Relaxed crystal structures

BaZnBiSb (I4/mmm), relaxed in r2SCAN:
{"group": "I4/mmm", "cell": {"a": 4.577, "c": 24.023}, "sites": [["Ba", "4e", 0, 0, 0.1212], ["Zn", "4d", 0, 0.5, 0.25], ["Bi", "4c", 0, 0.5, 0], ["Sb", "4e", 0, 0, 0.315]]}

KMnBiTe (Cmmm), relaxed in PBE:
{"group": "Cmmm", "cell": {"a": 6.315, "b": 26.497, "c": 6.281}, "sites": [["K", "4i", 0, 0.116, 0], ["K", "4j", 0, 0.3825, 0.5], ["Mn", "8m", 0.25, 0.25, 0.2249], ["Bi", "8o", 0.2503, 0, 0.2502], ["Te", "4i", 0, 0.3144, 0], ["Te", "4j", 0, 0.194, 0.5]]}

BaZnBiAs (I4/mmm), relaxed in r2SCAN:
{"group": "I4/mmm", "cell": {"a": 4.44, "c": 23.275}, "sites": [["Ba", "4e", 0, 0, 0.1259], ["Zn", "4d", 0, 0.5, 0.25], ["Bi", "4c", 0, 0.5, 0], ["As", "4e", 0, 0, 0.3096]]}

BaAlGeBi (I4/mmm), relaxed in PBE:
{"group": "I4/mmm", "cell": {"a": 4.459, "c": 23.873}, "sites": [["Ba", "4e", 0, 0, 0.1257], ["Al", "4d", 0, 0.5, 0.25], ["Bi", "4c", 0, 0.5, 0], ["Ge", "4e", 0, 0, 0.3118]]}

BaAlGeBi (I4/mmm), relaxed in r2SCAN:
{"group": "I4/mmm", "cell": {"a": 4.424, "c": 23.993}, "sites": [["Ba", "4e", 0, 0, 0.1241], ["Al", "4d", 0, 0.5, 0.25], ["Bi", "4c", 0, 0.5, 0], ["Ge", "4e", 0, 0, 0.3104]]}

BaAlSnBi (I4/mmm), relaxed in PBE:
{"group": "I4/mmm", "cell": {"a": 4.591, "c": 24.559}, "sites": [["Ba", "4e", 0, 0, 0.1196], ["Al", "4d", 0, 0.5, 0.25], ["Bi", "4c", 0, 0.5, 0], ["Sn", "4e", 0, 0, 0.3192]]}

BaGaGeBi (I4/mmm), relaxed in PBE:
{"group": "I4/mmm", "cell": {"a": 4.508, "c": 23.548}, "sites": [["Ba", "4e", 0, 0, 0.1294], ["Ga", "4d", 0, 0.5, 0.25], ["Bi", "4c", 0, 0.5, 0], ["Ge", "4e", 0, 0, 0.3141]]}

BaMnBiAs (I4/mmm), relaxed in r2SCAN:
{"group": "I4/mmm", "cell": {"a": 4.443, "c": 23.698}, "sites": [["Ba", "4e", 0, 0, 0.1215], ["Mn", "4d", 0, 0.5, 0.25], ["Bi", "4c", 0, 0.5, 0], ["As", "4e", 0, 0, 0.3083]]}

BaMnBiSb (I4/mmm), relaxed in r2SCAN:
{"group": "I4/mmm", "cell": {"a": 4.588, "c": 24.485}, "sites": [["Ba", "4e", 0, 0, 0.1161], ["Mn", "4d", 0, 0.5, 0.25], ["Bi", "4c", 0, 0.5, 0], ["Sb", "4e", 0, 0, 0.3146]]}

RaMnBiSb (I4/mmm), relaxed in r2SCAN:
{"group": "I4/mmm", "cell": {"a": 4.624, "c": 25.33}, "sites": [["Ra", "4e", 0, 0, 0.116], ["Mn", "4d", 0, 0.5, 0.25], ["Bi", "4c", 0, 0.5, 0], ["Sb", "4e", 0, 0, 0.3118]]}
